Relaxed structures: I41/amd Sn(110) on Im-3m Cs(111)

10 cells of Sn(110) on 2 of Cs(111), with [1-1-1] along [10-1]; the film is strained by +4.7% and −4.5% in the plane and +0.1% along its normal. The learned potential PET-MAD placed the film on the substrate, for up to three pairs of terminations. DFT then relaxed up to 6 Å on each side of the interface, with the rest of the substrate held and the rest of the film rigid, and the same atoms of each slab alone.

The interface (Cs14Sn60), relaxed in r2SCAN+rVV10:
74
Lattice="8.7124 0 0 0 15.0902 0 0 0 35.84" pbc="T T F"
Cs 0.01 0.015 6.968
Cs 4.366 7.56 6.968
Cs 4.358 2.516 8.626
Cs 0.002 10.061 8.626
Cs 0.008 5.034 10.288
Cs 4.364 12.579 10.288
Cs 0 0 12.198
Cs 4.356 7.545 12.198
Cs 5.859 12.44 15.173
Cs 4.391 2.241 15.664
Cs 1.615 11.253 15.693
Cs 0.13 6.458 16.441
Cs 4.678 7.036 16.659
Cs 0.572 1.226 16.76
Sn 7.441 9.908 17.761
Sn 3.678 13.441 18.137
Sn 6.171 0.019 18.172
Sn 6.598 3.908 18.185
Sn 4.581 10.586 18.329
Sn 7.952 12.749 18.445
Sn 2.423 4.258 18.493
Sn 2.133 8.902 18.652
Sn 2.442 1.613 19.942
Sn 6.271 6.356 19.884
Sn 0.002 3.875 20.199
Sn 1.558 13.357 20.163
Sn 4.708 3.62 20.344
Sn 3.3 6.694 20.42
Sn 0.304 7.116 20.42
Sn 5.693 12.557 20.441
Sn 8.239 0.713 20.467
Sn 6.651 9.564 20.603
Sn 5.028 0.457 21.023
Sn 1.911 10.528 21.014
Sn 1.353 5.223 22.733
Sn 5.764 5.387 22.724
Sn 4.767 8.331 22.704
Sn 8.212 11.354 22.658
Sn 2.209 2.27 22.846
Sn 6.634 2.4 22.756
Sn 3.997 11.412 22.788
Sn 3.009 14.259 22.806
Sn 7.485 14.253 22.841
Sn 0.501 8.473 22.932
Sn 0.045 2.304 24.851
Sn 4.401 2.304 24.851
Sn 3.53 5.322 24.851
Sn 7.886 5.322 24.851
Sn 2.659 8.341 24.851
Sn 7.015 8.341 24.851
Sn 1.788 11.359 24.851
Sn 6.144 11.359 24.851
Sn 0.916 14.377 24.851
Sn 5.273 14.377 24.851
Sn 2.67 0.781 26.915
Sn 7.026 0.781 26.915
Sn 1.798 3.8 26.915
Sn 6.155 3.8 26.915
Sn 0.927 6.817 26.915
Sn 5.283 6.817 26.915
Sn 0.056 9.836 26.915
Sn 4.412 9.836 26.915
Sn 3.541 12.854 26.915
Sn 7.897 12.854 26.915
Sn 0.492 0.804 28.932
Sn 4.848 0.804 28.932
Sn 3.977 3.822 28.932
Sn 8.333 3.822 28.932
Sn 3.105 6.84 28.932
Sn 7.462 6.84 28.932
Sn 2.234 9.858 28.932
Sn 6.59 9.858 28.932
Sn 1.363 12.876 28.932
Sn 5.719 12.876 28.932

The strained slab of I41/amd Sn(110) alone (Sn60), relaxed in r2SCAN+rVV10:
60
Lattice="8.7124 0 0 0 15.0902 0 0 0 24" pbc="T T F"
Sn 2.817 1.187 6.805
Sn 7.174 1.187 6.805
Sn 1.946 4.205 6.806
Sn 6.303 4.205 6.805
Sn 1.075 7.223 6.804
Sn 5.431 7.223 6.805
Sn 0.204 10.241 6.805
Sn 4.559 10.241 6.805
Sn 3.688 13.259 6.805
Sn 8.046 13.259 6.805
Sn 0.781 0.148 8.73
Sn 5.137 0.148 8.73
Sn 4.266 3.166 8.73
Sn 8.622 3.166 8.73
Sn 3.395 6.184 8.73
Sn 7.751 6.184 8.73
Sn 2.524 9.202 8.73
Sn 6.879 9.202 8.73
Sn 1.653 12.22 8.731
Sn 6.009 12.22 8.729
Sn 2.253 2.696 10.975
Sn 6.608 2.696 10.975
Sn 1.381 5.714 10.975
Sn 5.737 5.714 10.974
Sn 0.51 8.732 10.975
Sn 4.866 8.732 10.975
Sn 3.995 11.751 10.975
Sn 8.351 11.75 10.975
Sn 3.124 14.769 10.975
Sn 7.48 14.768 10.975
Sn 0.103 2.306 13.055
Sn 4.459 2.306 13.055
Sn 3.588 5.324 13.055
Sn 7.944 5.324 13.055
Sn 2.716 8.342 13.055
Sn 7.073 8.342 13.055
Sn 1.845 11.36 13.055
Sn 6.201 11.36 13.055
Sn 0.974 14.378 13.055
Sn 5.33 14.378 13.055
Sn 2.727 0.783 15.119
Sn 7.083 0.783 15.119
Sn 1.856 3.801 15.119
Sn 6.212 3.801 15.119
Sn 0.985 6.819 15.119
Sn 5.341 6.819 15.119
Sn 0.113 9.837 15.119
Sn 4.47 9.837 15.119
Sn 3.598 12.855 15.119
Sn 7.955 12.855 15.119
Sn 0.549 0.805 17.136
Sn 4.905 0.805 17.136
Sn 4.034 3.823 17.136
Sn 8.39 3.823 17.136
Sn 3.163 6.841 17.136
Sn 7.519 6.841 17.136
Sn 2.292 9.859 17.136
Sn 6.648 9.859 17.136
Sn 1.42 12.877 17.136
Sn 5.777 12.877 17.136
